Relaxed structures: I4/mmm Ba2SnO4(001) on R-3m CuGaO2(01-12)

2 cells of Ba2SnO4(001) on 2 of CuGaO2(01-12), with [110] along [2-1-10]; the film is strained by +2.0% and +1.0% in the plane and −0.8% along its normal. The learned potential PET-MAD placed the film on the substrate, for up to three pairs of terminations. DFT then relaxed up to 6 Å on each side of the interface, with the rest of the substrate held and the rest of the film rigid, and the same atoms of each slab alone.

The interface (12 Ba, 18 Cu, 18 Ga, 60 O and 6 Sn atoms), relaxed in r2SCAN+rVV10:
114
Lattice="5.92 0 0 0 5.9763 0 0 0 53.76" pbc="T T F"
O 2.959 1.851 6.972
O 5.919 1.851 6.972
Cu 0.001 0.082 7.542
Cu 2.961 0.082 7.542
Ga 1.479 2.864 7.559
Ga 4.439 2.864 7.559
O 0.001 4.229 7.927
O 2.961 4.229 7.927
O 1.481 2.615 9.476
O 4.441 2.615 9.476
Ga 0 3.848 9.911
Ga 2.96 3.848 9.911
Cu 1.483 0.838 9.977
Cu 4.442 0.838 9.977
O 1.481 5.037 10.45
O 4.441 5.037 10.45
O 0 3.352 11.849
O 2.96 3.352 11.849
Cu 0 1.578 12.379
Cu 2.96 1.578 12.379
Ga 1.48 4.566 12.379
Ga 4.44 4.566 12.379
O 0 5.78 12.908
O 2.96 5.78 12.908
O 1.48 4.085 14.306
O 4.44 4.085 14.306
Cu 1.48 2.311 14.835
Cu 4.44 2.311 14.835
Ga 0 5.299 14.835
Ga 2.96 5.299 14.835
O 1.48 0.537 15.364
O 4.44 0.537 15.364
O 0 4.818 16.762
O 2.96 4.818 16.762
Ga 1.48 0.056 17.291
Ga 4.44 0.056 17.291
Cu 0 3.044 17.291
Cu 2.96 3.044 17.291
O 0 1.27 17.821
O 2.96 1.27 17.821
O 1.48 5.551 19.218
O 4.44 5.551 19.218
Ga 0 0.789 19.748
Ga 2.96 0.789 19.748
Cu 1.48 3.777 19.748
Cu 4.44 3.777 19.748
O 1.48 2.003 20.277
O 4.44 2.003 20.277
O 0 0.308 21.675
O 2.96 0.308 21.675
Ga 1.48 1.522 22.204
Ga 4.44 1.522 22.204
Cu 0 4.51 22.204
Cu 2.96 4.51 22.204
O 0.012 2.73 22.717
O 2.949 2.73 22.717
O 1.48 1.029 24.144
O 4.44 1.1 24.146
Cu 4.441 5.297 24.543
Ga 0.045 2.277 24.664
Ga 2.916 2.278 24.663
Cu 1.48 5.229 24.67
O 4.441 3.517 24.993
O 1.48 3.462 25.183
O 3.006 1.864 26.662
O 5.875 1.864 26.663
Ga 4.441 3.314 26.83
Cu 3.089 0.021 26.916
Cu 5.792 0.021 26.921
Ga 1.482 3.003 27.431
O 2.982 4.256 27.579
O 5.901 4.255 27.58
O 1.484 2.531 29.358
O 4.445 0.023 29.633
Ba 1.488 5.722 29.615
Ba 4.447 2.678 29.735
O 0.023 4.224 31.492
O 2.951 4.223 31.492
Sn 1.486 2.748 31.593
Sn 4.447 5.757 31.58
O 0.032 1.294 31.691
O 2.94 1.294 31.691
Ba 4.446 2.792 33.512
Ba 1.486 5.719 33.495
O 4.447 5.658 33.611
O 1.486 2.878 33.658
O 4.447 2.766 36.108
O 1.487 5.754 36.108
Ba 1.487 2.769 36.244
Ba 4.447 5.757 36.244
O 0.007 1.272 38.164
O 2.968 1.272 38.165
Sn 4.447 2.767 38.165
O 0.008 4.26 38.165
O 2.967 4.261 38.164
Sn 1.487 5.755 38.165
Ba 1.488 2.768 40.084
Ba 4.448 5.756 40.084
O 4.447 2.766 40.222
O 1.486 5.754 40.222
O 1.488 2.769 42.682
O 4.449 5.757 42.682
Ba 4.444 2.768 42.819
Ba 1.484 5.756 42.819
O 0.008 1.274 44.732
O 2.966 1.273 44.731
Sn 1.487 2.768 44.735
O 0.006 4.261 44.731
O 2.968 4.262 44.732
Sn 4.447 5.756 44.735
Ba 4.451 2.769 46.644
Ba 1.491 5.757 46.644
O 1.488 2.766 46.761
O 4.447 5.755 46.761

The strained slab of I4/mmm Ba2SnO4(001) alone (12 Ba, 24 O and 6 Sn atoms), relaxed in r2SCAN+rVV10:
42
Lattice="5.92 0 0 0 5.9763 0 0 0 30.24" pbc="T T F"
O 1.491 2.782 6.515
O 4.451 5.771 6.515
Ba 4.451 2.785 6.649
Ba 1.491 5.773 6.649
O 0.011 1.29 8.545
O 2.971 1.29 8.545
Sn 1.491 2.784 8.54
O 0.011 4.278 8.545
O 2.971 4.278 8.545
Sn 4.451 5.772 8.54
Ba 4.451 2.784 10.466
Ba 1.491 5.772 10.466
O 1.491 2.783 10.596
O 4.451 5.771 10.596
O 4.451 2.782 13.065
O 1.491 5.77 13.065
Ba 1.491 2.785 13.201
Ba 4.451 5.773 13.201
O 0.011 1.288 15.122
O 2.972 1.288 15.122
Sn 4.451 2.783 15.122
O 0.012 4.276 15.122
O 2.971 4.277 15.122
Sn 1.491 5.771 15.122
Ba 1.492 2.784 17.041
Ba 4.452 5.772 17.041
O 4.45 2.782 17.179
O 1.491 5.77 17.179
O 1.492 2.785 19.639
O 4.452 5.773 19.639
Ba 4.448 2.784 19.776
Ba 1.488 5.772 19.776
O 0.012 1.29 21.69
O 2.97 1.289 21.688
Sn 1.491 2.784 21.692
O 0.01 4.277 21.688
O 2.972 4.278 21.69
Sn 4.451 5.772 21.692
Ba 4.455 2.785 23.601
Ba 1.495 5.773 23.601
O 1.492 2.782 23.718
O 4.451 5.771 23.718
